Relaxed structures: amorphous SiO2/HfO2 with an oxide layer of 75% Nb and 25% P

Each slab has the added oxide between SiO2 below and HfO2 above. Learned potentials melted, quenched and relaxed it. DFT then relaxed only its middle, for up to 12 steps.

A slab (Hf24Nb6O116P2Si24), relaxed in r2SCAN:
172
Lattice="10.5 0 0 0 10.5 0 0 0 30" pbc="T T F"
O 9.397 2.346 5.251
O 0.727 4.237 5.285
O 8.346 4.826 5.258
O 1.41 1.772 5.721
Si 9.644 3.925 5.653
O 10.32 10.194 5.742
O 3.377 3.662 5.929
O 6.551 6.678 5.865
Si 10.37 1.303 6.037
Si 1.814 3.294 6.131
O 2.364 9.515 6.246
Si 7.235 5.285 6.375
O 6.019 4.172 6.52
O 4.699 8.564 6.47
Si 0.819 9.331 6.697
O 4.219 6.012 6.79
Si 4.443 4.417 6.912
Si 5.361 7.169 6.857
O 0.429 7.787 7.025
O 9.6 4.135 7.24
Si 3.451 9.07 7.374
O 9.992 1.498 7.619
O 1.483 3.366 7.729
O 7.773 5.666 7.884
O 2.749 7.837 8.212
O 0.869 9.965 8.197
O 4.112 3.984 8.437
Si 0.24 4.218 8.359
Si 1.226 7.245 8.374
O 5.928 7.349 8.385
O 4.053 10.207 8.377
O 0.948 5.666 8.47
Si 10.428 0.563 8.872
Si 7.155 6.523 9.086
O 9.082 10.125 9.169
O 6.464 10.455 9.38
Si 4.89 0.017 9.726
O 8.348 7.394 9.748
O 0.74 7.812 9.776
O 10.22 3.927 9.862
Si 3.541 4.273 9.93
O 4.563 1.515 10.18
O 2.199 3.389 10.225
Si 7.862 10.417 10.174
O 0.249 1.27 10.252
O 6.608 5.553 10.273
O 3.205 5.785 10.476
O 8.291 1.304 10.907
Si 0.841 3.742 11.042
O 4.543 3.794 11.102
O 4.559 9.662 11.078
Si 0.99 8.351 11.249
Si 8.531 7.891 11.301
O 7.702 9.282 11.343
O 1.765 9.776 11.312
Si 4.514 2.274 11.602
Si 9.732 1.455 11.697
Si 7.125 5.347 11.8
O 10.003 8.214 11.86
O 1.167 5.035 11.95
Si 2.496 5.957 11.96
O 0.282 2.687 12.14
O 7.898 3.96 12.079
O 1.994 7.458 12.129
O 7.95 6.687 12.212
O 3.145 1.772 12.37
O 10.41 0.251 12.576
O 5.787 2.13 12.573
O 4.872 7.665 12.558
Si 4.551 9.228 12.623
Nb 1.76 0.527 12.787
O 5.921 5.201 12.864
O 8.754 1.779 13.201
O 3.433 5.665 13.264
Nb 7.347 2.76 13.519
Si 4.919 6.313 13.454
O 3.152 9.614 13.48
O 5.683 10.007 13.521
O 1.431 0.725 14.674
O 5.557 6.727 14.844
O 6.697 1.33 14.926
O 8.158 3.983 14.867
P 5.848 0.063 15
O 10.094 5.576 15.354
O 4.453 0.397 15.548
O 10.416 3.106 15.578
Hf 2.742 9.673 15.624
O 1.126 8.365 15.697
P 9.383 4.279 15.76
O 6.475 9.434 15.821
O 3.921 8.334 16.392
Nb 0.376 1.49 16.555
Hf 5.671 7.577 16.564
Nb 0.437 6.944 16.659
O 9.337 0.674 16.882
O 1.889 0.335 17.053
O 1.764 5.703 17.124
O 8.928 4.297 17.197
O 5.204 5.706 17.205
O 9.21 7.053 17.406
O 0.545 2.208 18.328
O 6.721 7.15 18.542
O 0.905 7.511 18.567
O 7.016 9.744 18.674
O 3.7 1.73 18.821
O 7.039 1.743 18.781
O 3.528 4.532 18.808
Hf 8.662 5.666 18.824
O 3.699 9.741 18.803
O 6.947 4.615 18.862
O 3.637 6.96 18.915
Hf 8.69 0.377 18.974
Nb 5.237 5.613 19.038
O 0.118 10.095 18.98
Hf 2.022 0.406 19.136
O 0.139 5.001 19.065
Nb 1.965 5.732 19.101
Hf 5.365 0.445 19.176
Hf 0.107 3.227 20.242
Hf 7.079 8.308 20.217
Hf 0.141 8.453 20.249
Hf 3.578 3.073 20.288
Hf 7.09 3.1 20.258
Hf 3.648 8.352 20.325
O 8.817 4.17 20.425
O 5.291 4.17 20.51
O 1.877 4.252 20.545
O 8.864 6.948 20.474
O 8.779 9.445 20.454
O 8.999 1.671 20.551
O 1.922 9.458 20.605
O 5.403 9.469 20.613
O 1.806 1.725 20.695
O 1.84 6.904 20.75
O 5.42 6.879 20.713
O 5.38 1.662 20.772
O 0.118 2.803 22.371
O 3.624 2.799 22.369
O 7.124 2.801 22.37
O 0.116 8.054 22.383
O 3.623 8.05 22.381
O 7.124 8.053 22.382
O 0.125 0.274 22.57
O 3.625 0.272 22.567
O 7.126 0.273 22.57
O 0.126 5.527 22.577
O 3.626 5.525 22.573
O 7.127 5.526 22.574
Hf 1.875 1.388 22.852
Hf 5.377 1.387 22.852
Hf 8.875 1.39 22.855
Hf 1.875 6.64 22.866
Hf 5.377 6.639 22.866
Hf 8.875 6.643 22.869
Hf 3.626 4.05 23.955
Hf 7.127 4.05 23.957
Hf 0.126 4.051 23.958
Hf 0.124 9.307 23.965
Hf 3.625 9.306 23.961
Hf 7.125 9.305 23.964
O 1.874 2.757 24.323
O 5.375 2.756 24.324
O 8.874 2.758 24.33
O 1.872 8.011 24.336
O 5.374 8.01 24.338
O 8.873 8.011 24.344
O 1.879 5.198 24.389
O 5.376 5.197 24.388
O 8.877 5.199 24.39
O 1.876 10.453 24.383
O 5.374 10.453 24.384
O 8.876 10.454 24.386

A slab (Hf24Nb6O116P2Si24), relaxed in r2SCAN:
172
Lattice="10.5 0 0 0 10.5 0 0 0 30" pbc="T T F"
O 6.332 1.3 5.35
O 9.19 0.723 5.371
O 3.861 0.31 5.513
O 1.359 10.039 5.596
O 3.289 8.157 5.777
O 3.444 5.372 5.929
Si 7.74 1.018 6.124
Si 10.483 0.13 6.242
Si 4.929 1.329 6.204
Si 2.856 9.693 6.159
O 4.402 2.863 6.284
Si 3.821 6.833 6.556
O 5.456 6.79 6.573
O 7.414 4.981 6.843
O 1.947 3.514 6.929
Si 3.469 4.04 6.879
O 8.003 7.577 6.939
O 7.447 10.14 6.906
O 0.426 1.409 7.112
O 7.867 2.301 7.111
O 9.841 3.925 7.077
O 9.927 9.384 7.115
Si 6.879 6.454 7.268
Si 0.567 2.962 7.503
Si 8.284 3.799 7.539
Si 8.409 9.022 7.544
O 5.157 0.792 7.737
O 3.045 9.826 7.789
O 3.082 6.84 8.034
O 3.98 4.497 8.384
O 5.314 8.679 8.557
Si 4.472 10.071 8.563
O 6.716 6.516 8.887
O 0.556 2.949 9.121
O 8.104 3.951 9.13
O 8.279 9.181 9.136
Si 3.421 5.795 9.214
Si 5.733 7.533 9.648
O 4.349 0.076 10.077
O 4.516 6.584 10.15
O 2.218 5.398 10.209
O 0.339 0.646 10.372
Si 0.949 2.145 10.438
O 2.576 2.062 10.45
O 0.625 8.581 10.466
Si 7.978 3.722 10.713
Si 8.069 8.724 10.689
O 6.538 8.166 10.874
O 8.157 2.145 11.035
Si 3.438 0.873 11.135
O 6.478 4.201 11.185
Si 0.929 9.932 11.239
O 9.059 7.607 11.306
O 9.084 4.516 11.608
O 8.123 10.075 11.551
O 0.352 2.665 11.836
Si 2.174 5.725 11.821
O 2.411 10.301 11.753
Si 0.093 7.812 11.943
O 1.66 7.201 12.082
Si 8.1 1.024 12.198
O 4.327 1.536 12.269
O 3.654 5.351 12.358
Si 10.279 3.979 12.592
O 1.133 4.824 12.627
Nb 5.43 4.838 12.622
O 0.167 9.402 12.656
O 6.783 1.283 13.057
O 9.31 1.096 13.289
O 6.424 6.042 13.441
O 10.13 6.949 13.385
Si 5.329 1.732 13.498
O 5.332 3.354 13.779
O 9.742 3.875 14.12
Nb 10.019 10.404 14.572
O 4.886 0.868 14.775
O 1.306 0.458 14.858
P 0.064 7.068 14.853
O 4.337 6.276 14.969
O 8.013 9.901 14.973
O 1.484 6.668 15.218
O 10.352 8.532 15.246
O 7.497 4.596 15.432
Si 9.096 4.508 15.494
Hf 6.172 6.056 15.604
O 9.606 6.117 15.615
O 7.028 7.794 15.914
P 7.492 9.223 16.237
O 9.907 0.792 16.262
Hf 3.039 6.046 16.435
Nb 4.792 1.138 16.667
O 2.984 1.672 16.693
Nb 1.273 0.747 16.817
O 5.643 2.668 16.841
O 9.524 3.788 16.848
O 6.241 9.929 16.838
O 2.475 4.308 16.942
O 2.238 9.664 16.994
O 8.68 9.133 17.209
O 5.12 5.439 17.256
O 2.724 6.903 18.229
O 0.913 2.183 18.406
O 4.771 0.517 18.545
Hf 5.84 4.014 18.548
O 7.573 5.271 18.532
O 0.342 10.26 18.575
O 7.472 2.735 18.753
Hf 2.127 3.822 18.809
Hf 9.116 4.009 18.811
O 0.437 4.922 18.846
Hf 2.049 8.866 18.828
O 0.224 7.82 18.859
O 7.343 8.042 18.947
O 4.04 3.111 18.991
O 4.177 8.562 19.005
O 7.544 10.461 18.993
Nb 9.158 9.17 19.161
Nb 5.862 9.371 19.325
O 2.421 0.089 20.024
O 5.517 5.453 20.049
Hf 0.626 1.165 20.199
Hf 7.404 6.474 20.231
Hf 3.902 6.72 20.17
Hf 4.048 1.486 20.26
Hf 7.563 1.456 20.295
O 2.43 5.311 20.307
Hf 0.511 6.353 20.262
O 9.376 0.034 20.536
O 9.38 2.603 20.516
O 9.156 5.407 20.479
O 2.182 2.552 20.7
O 5.823 2.61 20.723
O 2.164 7.861 20.72
O 9.104 7.936 20.707
O 5.726 0.048 20.761
O 5.738 7.894 20.777
O 0.496 1.478 22.369
O 3.992 1.479 22.371
O 7.495 1.478 22.37
O 0.496 6.729 22.374
O 3.993 6.728 22.375
O 7.492 6.73 22.374
O 0.493 4 22.562
O 3.994 4 22.567
O 7.494 4 22.565
O 0.493 9.249 22.565
O 7.493 9.25 22.568
O 3.997 9.252 22.564
Hf 2.243 2.882 22.855
Hf 5.743 2.883 22.855
Hf 9.243 2.882 22.855
Hf 2.244 8.133 22.858
Hf 5.742 8.131 22.86
Hf 9.243 8.132 22.859
Hf 0.494 0.217 23.951
Hf 3.995 0.217 23.952
Hf 7.494 0.215 23.953
Hf 0.494 5.465 23.953
Hf 3.993 5.466 23.956
Hf 7.494 5.466 23.954
O 2.242 1.506 24.327
O 5.744 1.5 24.322
O 9.243 1.502 24.323
O 2.243 6.756 24.33
O 5.741 6.751 24.33
O 9.244 6.753 24.328
O 2.241 4.315 24.381
O 5.745 4.311 24.384
O 9.244 4.313 24.382
O 2.245 9.566 24.38
O 5.743 9.56 24.389
O 9.244 9.562 24.385

A slab (Hf24Nb6O116P2Si24), relaxed in r2SCAN:
172
Lattice="10.5 0 0 0 10.5 0 0 0 30" pbc="T T F"
O 3.067 4.83 5.279
O 4.667 7.1 5.347
O 5.625 4.54 5.399
O 2.52 8.545 5.474
O 5.421 1.825 5.659
O 1.335 2.779 5.688
O 0.708 10.421 5.731
Si 4.436 5.567 5.793
O 0.04 7.7 5.809
O 4.965 9.688 5.791
O 9.241 5.176 5.919
Si 4.02 8.399 6.083
O 3.071 0.876 6.18
O 7.597 3.036 6.158
Si 1.106 8.886 6.191
Si 1.522 1.25 6.294
Si 5.995 3.208 6.263
Si 2.011 4.146 6.321
Si 4.64 0.647 6.425
Si 10.241 6.297 6.587
O 1.077 5.396 6.775
Si 8.636 4.002 6.888
O 4.352 5.691 7.413
O 9.753 3.099 7.63
O 2.792 3.655 7.674
O 3.855 8.33 7.713
O 1.115 1.322 7.839
O 5.402 3.393 7.788
O 1.316 8.785 7.818
O 5.012 0.699 8.009
O 7.817 4.798 8.045
O 9.558 6.74 8.006
Si 4.153 4.334 8.273
Si 10.461 2.067 8.647
Si 2.661 8.774 8.735
Si 8.626 5.834 8.974
O 9.471 0.912 9.23
O 3.037 10.223 9.402
Si 4.61 0.155 9.463
O 7.473 6.683 9.736
O 3.937 4.274 9.857
O 2.494 7.667 9.865
O 0.555 2.828 9.992
O 5.352 9.292 10.011
O 9.601 5.276 10.116
O 5.067 1.327 10.529
Si 9.147 0.414 10.745
O 7.539 0.449 10.878
O 9.733 9.437 11.063
O 5.387 5.832 11.15
Si 6.858 6.438 11.212
Si 4.043 4.989 11.294
Si 2.616 7.505 11.473
Si 6.192 0.876 11.616
Si 0.24 2.771 11.597
O 2.735 5.878 11.6
Si 5.377 8.801 11.582
Si 9.421 5.485 11.723
O 9.682 1.553 11.775
O 6.668 7.884 11.894
O 7.815 5.423 12.032
O 3.999 8.128 12.009
O 1.436 8.353 12.136
O 9.843 6.966 12.212
O 10.175 4.164 12.259
Si 10.335 8.541 12.317
O 5.565 10.146 12.432
O 1.511 2.428 12.545
O 4.272 3.988 12.578
O 6.524 1.968 12.804
O 9.976 9.359 13.644
O 2.464 6.643 14.098
Si 1.556 2.356 14.181
P 6.828 1.645 14.336
Nb 4.466 3.427 14.357
O 3.199 2.075 14.498
O 8.276 1.375 14.584
O 5.888 0.529 14.743
O 0.615 1.226 14.784
O 1.386 3.856 14.799
O 6.28 2.978 14.956
O 5.655 8.396 15.032
O 8.136 6.185 15.229
Nb 9.656 10.422 15.348
O 3.879 4.695 15.435
Nb 1.937 5.647 15.363
O 0.081 6.347 15.4
O 8.236 9.216 15.617
Nb 7.002 7.688 16.016
O 0.561 9.083 16.102
P 9.31 6.079 16.227
Nb 5.189 10.002 16.351
O 3.324 9.547 16.558
O 2.358 6.696 16.993
O 9.595 0.64 17.073
O 9.515 4.878 17.121
O 6.187 6.409 17.121
O 5.62 1.043 17.206
Nb 1.818 8.621 17.248
O 8.992 7.219 17.268
O 6.249 8.96 17.409
O 1.412 9.875 18.697
O 0.872 7.49 18.797
O 7.674 2.404 18.854
Hf 9.3 1.199 19.04
O 4.166 2.258 19.018
O 0.858 4.917 19.048
O 4.165 4.966 18.951
Hf 9.629 6.062 19.045
O 4.1 7.507 18.955
O 0.78 1.987 19.052
Hf 5.784 6.212 19.055
O 4.243 10.26 19.101
O 7.71 10.367 19.074
O 7.708 5.342 19.157
Hf 5.966 1.126 19.259
Hf 2.517 6.218 19.335
Hf 2.572 1.082 19.443
O 9.352 7.782 20.227
O 6.219 7.815 20.269
Hf 0.767 8.861 20.447
Hf 0.718 3.531 20.53
Hf 4.24 3.65 20.531
Hf 7.704 3.756 20.467
Hf 4.293 8.864 20.48
Hf 7.789 9.051 20.535
O 9.411 2.569 20.648
O 6.008 2.546 20.741
O 2.445 7.729 20.781
O 9.668 10.308 20.785
O 2.493 2.495 20.892
O 5.896 5.064 20.926
O 9.564 5.058 20.915
O 2.542 5.024 20.989
O 2.442 10.269 20.992
O 5.985 10.283 20.981
O 0.755 3.895 22.615
O 4.253 3.893 22.616
O 7.752 3.894 22.614
O 0.754 9.145 22.613
O 4.253 9.143 22.614
O 7.754 9.144 22.612
O 0.756 1.172 22.808
O 4.255 1.171 22.809
O 7.754 1.171 22.807
O 0.755 6.422 22.808
O 4.254 6.42 22.811
O 7.755 6.421 22.807
Hf 2.504 0.058 23.098
Hf 6.004 0.058 23.097
Hf 9.505 0.059 23.096
Hf 2.504 5.307 23.1
Hf 6.004 5.307 23.099
Hf 9.505 5.308 23.099
Hf 0.755 2.643 24.197
Hf 4.255 2.643 24.199
Hf 7.755 2.643 24.198
Hf 0.755 7.895 24.198
Hf 4.256 7.893 24.199
Hf 7.755 7.894 24.195
O 2.506 1.496 24.622
O 6.005 1.498 24.622
O 9.504 1.496 24.621
O 2.502 3.938 24.575
O 6.004 3.939 24.574
O 9.504 3.937 24.571
O 2.505 6.747 24.624
O 6.006 6.749 24.622
O 9.505 6.747 24.623
O 2.502 9.189 24.572
O 6.005 9.189 24.571
O 9.503 9.188 24.569

A slab (Hf24Nb6O116P2Si24), relaxed in r2SCAN:
172
Lattice="10.5 0 0 0 10.5 0 0 0 30" pbc="T T F"
O 4.816 9.271 5.257
O 5.303 1.534 5.383
O 2.946 6.941 5.48
O 7.318 10.379 5.468
O 1.127 8.597 5.571
O 5.71 4.229 5.684
Si 5.718 0.02 5.831
O 1.994 0.681 5.9
O 0.053 6.23 6.047
O 5.503 6.865 5.965
Si 4.252 7.87 5.973
O 3.381 3.003 6.231
O 7.854 5.862 6.183
Si 1.434 7.113 6.166
O 9.991 10.393 6.174
O 0.699 2.908 6.34
Si 5.011 2.874 6.265
Si 1.025 9.971 6.399
Si 8.499 0.38 6.48
O 8.59 2.023 6.458
Si 6.28 5.552 6.471
Si 2.096 2.129 6.656
Si 9.253 5.872 7.015
Si 9.8 2.844 7.188
O 3.852 8.416 7.44
O 5.594 0.103 7.454
O 9.397 4.352 7.554
O 5.571 2.79 7.81
O 1.685 7.072 7.785
O 1.512 9.627 7.929
O 8.112 10.235 7.923
O 6.005 5.307 8.072
O 2.183 1.842 8.261
O 9.069 6.907 8.279
Si 2.499 8.381 8.321
O 10.091 1.973 8.524
Si 6.66 10.375 8.636
Si 5.738 3.947 8.949
O 6.817 8.729 9.04
Si 0.985 1.728 9.377
Si 8.233 7.921 9.415
O 4.396 3.938 9.834
O 9.49 8.865 9.816
O 6.601 0.781 9.942
O 7.009 3.699 9.906
O 2.82 8.284 9.859
O 0.875 0.294 10.116
O 1.249 2.79 10.57
Si 10.163 9.967 10.784
O 7.592 7.422 10.916
O 3.989 6.119 11.046
O 9.055 0.59 11.136
Si 3.621 7.669 11.114
O 4.998 8.484 11.231
Si 4.279 4.567 11.327
Si 7.466 0.728 11.352
Si 7.119 3.715 11.539
O 0.014 6.622 11.625
O 8.452 4.6 11.818
Si 6.512 8.313 11.812
O 7.207 2.164 12.038
Si 1.579 3.233 12.098
O 3.066 3.887 12.13
O 5.721 4.379 12.063
O 0.271 9.183 12.075
O 7.009 9.85 12.091
O 2.519 7.805 12.284
Si 9.753 5.36 12.377
Si 0.916 7.746 12.416
O 0.468 4.326 12.525
O 1.51 2.072 13.234
O 6.216 7.638 13.283
O 9.192 6.082 13.759
O 0.844 7.283 14.006
O 9.509 0.825 14.153
O 7.072 3.416 14.716
P 9.969 7.05 14.718
O 9.334 8.416 14.728
Nb 0.345 1.907 14.787
O 10.057 3.53 14.947
O 4.057 9.185 14.902
Nb 5.661 8.073 15.055
O 7.052 8.991 15.556
O 4.975 6.486 15.947
Nb 8.986 10.13 15.853
O 10.111 6.335 16.031
O 7.717 0.944 16.234
O 0.185 0.547 16.274
Nb 7.196 2.816 16.318
P 3.526 9.306 16.406
O 1.337 2.78 16.55
O 2.903 0.155 16.637
O 2.065 5.394 16.643
O 2.573 8.128 16.685
Hf 0.139 4.446 16.784
O 5.561 3.274 17.128
O 4.874 8.95 17.122
O 8.71 3.679 17.154
Nb 3.558 6.18 17.221
O 9.098 9.153 17.354
Hf 1.661 1.376 17.988
O 4.069 4.908 18.568
O 3.766 2.106 18.729
O 10.36 4.801 18.75
O 10.338 2.055 18.764
O 3.422 7.244 18.848
O 0.71 10.199 18.769
O 7.056 2.098 18.866
O 6.957 7.335 18.86
O 6.984 9.821 19.045
Nb 5.342 3.203 19.096
O 6.992 4.532 19.113
O 0.059 7.565 19.084
Hf 8.651 8.441 19.226
O 3.53 9.814 19.166
Hf 8.792 3.332 19.299
Hf 5.327 8.629 19.292
Hf 1.802 8.578 19.412
O 1.848 1.678 20.16
Hf 0.05 0.75 20.466
Hf 7.09 0.72 20.467
Hf 3.618 0.791 20.512
Hf 3.463 5.787 20.515
Hf 0.09 5.946 20.47
Hf 6.952 5.968 20.467
O 5.369 1.893 20.647
O 8.72 6.995 20.68
O 5.202 7.093 20.665
O 8.79 1.841 20.757
O 1.849 7.106 20.802
O 8.928 9.786 20.775
O 5.151 4.468 20.859
O 8.911 4.529 20.943
O 1.825 4.624 20.916
O 1.724 9.795 21.029
O 5.339 9.847 20.96
O 0.06 0.454 22.595
O 3.56 0.459 22.589
O 7.056 0.455 22.59
O 0.057 5.704 22.599
O 3.562 5.708 22.597
O 7.058 5.705 22.6
O 0.061 3.178 22.79
O 3.555 3.182 22.791
O 7.056 3.181 22.791
O 0.057 8.429 22.786
O 3.556 8.433 22.794
O 7.058 8.427 22.79
Hf 1.807 4.293 23.084
Hf 5.306 4.295 23.084
Hf 8.809 4.294 23.082
Hf 1.806 9.545 23.076
Hf 5.309 9.542 23.077
Hf 8.807 9.543 23.076
Hf 0.058 1.708 24.177
Hf 3.557 1.706 24.176
Hf 7.056 1.707 24.174
Hf 0.058 6.961 24.178
Hf 3.557 6.958 24.181
Hf 7.058 6.956 24.181
O 1.815 0.412 24.549
O 5.309 0.412 24.549
O 8.8 0.415 24.547
O 1.805 2.852 24.609
O 5.303 2.853 24.605
O 8.809 2.854 24.602
O 1.814 5.665 24.553
O 5.308 5.662 24.559
O 8.809 5.664 24.555
O 1.803 8.105 24.603
O 5.309 8.102 24.602
O 8.808 8.106 24.602

A slab (Hf24Nb6O116P2Si24), relaxed in r2SCAN:
172
Lattice="10.5 0 0 0 10.5 0 0 0 30" pbc="T T F"
O 3.835 1.949 5.269
O 5.42 7.312 5.268
O 7.179 9.641 5.429
O 4.566 9.791 5.351
O 4.214 4.76 5.516
O 2.009 0.063 5.702
O 2.869 7.014 5.807
O 0.617 8.298 5.76
Si 5.799 8.831 5.834
O 9.753 10.49 5.761
Si 3.579 0.453 5.912
O 0.619 5.64 5.895
Si 4.319 6.324 6.011
O 7.817 1.751 6.118
Si 3.627 3.347 6.115
Si 8.202 0.136 6.241
O 2.006 3.444 6.293
Si 0.658 9.84 6.257
O 9.778 3.491 6.403
Si 1.352 7.005 6.355
Si 0.667 4.243 6.725
Si 8.435 2.931 7.103
O 5.976 8.555 7.427
O 3.978 0.544 7.49
O 4.425 3.103 7.511
O 7.401 4.099 7.626
O 4.625 6.351 7.614
O 8.092 10.269 7.836
O 0.725 9.852 7.866
O 1.272 7.04 7.989
Si 4.677 1.736 8.349
O 0.771 4.534 8.324
Si 5.634 7.336 8.44
O 8.822 2.155 8.47
O 6.238 1.427 8.673
Si 7.788 0.97 8.884
O 6.863 6.361 8.89
Si 7.202 4.792 9.082
Si 1.309 5.884 9.113
O 1.651 1.38 9.222
Si 1.269 10.315 9.326
O 4.897 7.986 9.672
O 4.005 2.064 9.771
O 2.567 9.425 9.768
O 6.057 4.028 9.934
O 8.598 4.696 9.902
O 2.753 5.895 9.872
O 0.184 6.284 10.207
O 7.541 0.206 10.328
Si 2.531 2.038 10.419
Si 3.886 8.889 10.548
O 0.172 10.352 10.537
O 1.865 3.476 10.801
Si 9.524 5.46 10.962
O 4.84 10.15 10.978
Si 3.371 6.164 11.384
Si 5.65 4.035 11.518
Si 6.392 10.312 11.456
O 4.861 5.5 11.618
O 3.412 7.782 11.652
O 2.579 1.206 11.803
O 8.599 6.498 11.797
Si 9.946 0.07 11.965
O 10.259 4.5 12.033
O 9.016 9.246 12
O 9.116 1.487 12.153
O 4.598 3.045 12.214
O 7.11 3.548 12.195
Si 1.338 4.164 12.192
O 6.581 8.872 12.22
O 2.279 5.492 12.401
O 6.564 0.984 12.571
Si 7.719 2.133 12.784
Nb 8.072 7.897 12.887
O 0.329 10.303 13.338
Hf 3.28 2.207 13.389
O 1.565 3.179 13.432
O 6.754 6.685 13.875
O 7.931 2.351 14.374
O 4.229 6.874 14.433
O 9.2 8.273 14.37
O 3.623 0.76 14.733
O 3.757 3.696 14.887
P 5.694 6.9 14.955
Nb 10.393 9.654 15.092
O 9.184 0.322 15.582
Nb 3.569 5.307 15.623
O 1.65 5.906 15.555
O 6.059 8.237 15.604
O 1.62 10.344 15.857
O 5.6 5.753 15.982
P 3.081 0.273 16.083
Nb 7.952 2.031 16.267
O 0.199 8.208 16.561
O 3.953 9.617 16.562
O 6.491 0.909 16.712
O 7.764 3.741 16.863
Nb 0.629 6.505 17.008
O 3.177 1.414 17.107
Hf 5.936 9.548 17.112
O 9.576 5.593 17.296
O 3.338 5.148 17.415
O 9.057 1.587 17.744
O 7.831 8.633 17.682
Hf 8.127 4.891 18.656
O 1.349 6.45 18.818
O 1.83 0.022 19.041
O 6.874 6.532 19.033
O 5.382 9.408 18.973
Hf 2.992 1.667 19.119
O 1.701 3.239 19.119
O 4.23 3.374 19.128
O 6.951 3.205 19.175
Hf 3.086 5.057 19.448
Nb 8.083 8.208 19.404
Hf 8.363 1.747 19.567
O 4.044 6.787 19.627
O 9.392 3.697 19.735
O 7.752 10.268 19.684
O 9.173 6.488 19.827
O 9.896 8.768 20.045
O 4.57 1.232 20.39
Hf 0.485 6.917 20.61
Hf 0.78 10.218 20.594
Hf 5.954 10.296 20.642
O 9.951 1.329 20.671
Hf 0.54 3.128 20.697
Hf 5.567 3.207 20.654
Hf 5.624 6.456 20.704
O 4.364 4.826 21.105
O 1.478 5.053 21.069
O 6.809 8.306 21.073
O 1.899 1.54 21.161
O 6.964 1.571 21.205
O 6.916 4.887 21.152
O 1.683 8.444 21.196
O 0.52 3.197 22.815
O 5.766 3.213 22.813
O 0.524 6.7 22.816
O 5.769 6.703 22.814
O 0.517 10.206 22.809
O 5.768 10.201 22.806
O 3.045 3.207 23.013
O 8.294 3.207 23.008
O 3.047 6.704 23.009
O 8.299 6.701 23.003
O 3.044 10.206 23.001
O 8.291 10.202 23.012
Hf 1.929 1.455 23.295
Hf 7.182 1.455 23.295
Hf 1.931 4.955 23.301
Hf 7.178 4.955 23.298
Hf 1.932 8.456 23.293
Hf 7.181 8.45 23.294
Hf 4.515 3.207 24.399
Hf 9.765 3.202 24.397
Hf 4.517 6.706 24.399
Hf 9.765 6.701 24.396
Hf 4.515 10.205 24.389
Hf 9.768 10.202 24.394
O 0.558 1.45 24.769
O 3.368 1.454 24.82
O 5.808 1.457 24.762
O 8.619 1.456 24.822
O 0.558 4.951 24.77
O 3.368 4.958 24.83
O 5.809 4.958 24.773
O 8.617 4.955 24.825
O 8.618 8.448 24.822
O 0.559 8.457 24.763
O 3.368 8.459 24.82
O 5.809 8.456 24.766
